Relaxed point defects in TbAgIn2 (Cmcm)

Each is one defect in a periodic cell, named by the atoms that it adds and removes. Nearby atoms may have rearranged, and its site needn't be the most stable one. Unless it was free, the lattice is the bulk crystal's, which may come from another functional.

One interstitial H atom (Ag4HIn8Tb4), relaxed in r2SCAN with the lattice free:
17
Lattice="2.3126 5.5049 0.057 6.9525 5.573 7.382 6.9567 5.4225 -7.2708" pbc="T T T"
Tb 7.067 6.276 -5.453
Ag 9.387 8.612 -5.42
In 4.713 3.99 -3.993
H 7.275 5.823 -3.451
In 11.807 12.346 -3.204
Tb 9.377 10.04 -1.786
Ag 7.057 7.785 -1.67
In 4.759 6.859 -0.306
In 11.687 12.338 -0.277
In 4.75 4.092 0.43
In 11.716 9.562 0.453
Tb 7.076 6.357 1.823
Ag 9.406 8.687 1.836
In 4.832 4.014 3.348
In 11.634 12.46 4.118
Tb 9.395 10.128 5.615
Ag 7.08 7.793 5.654
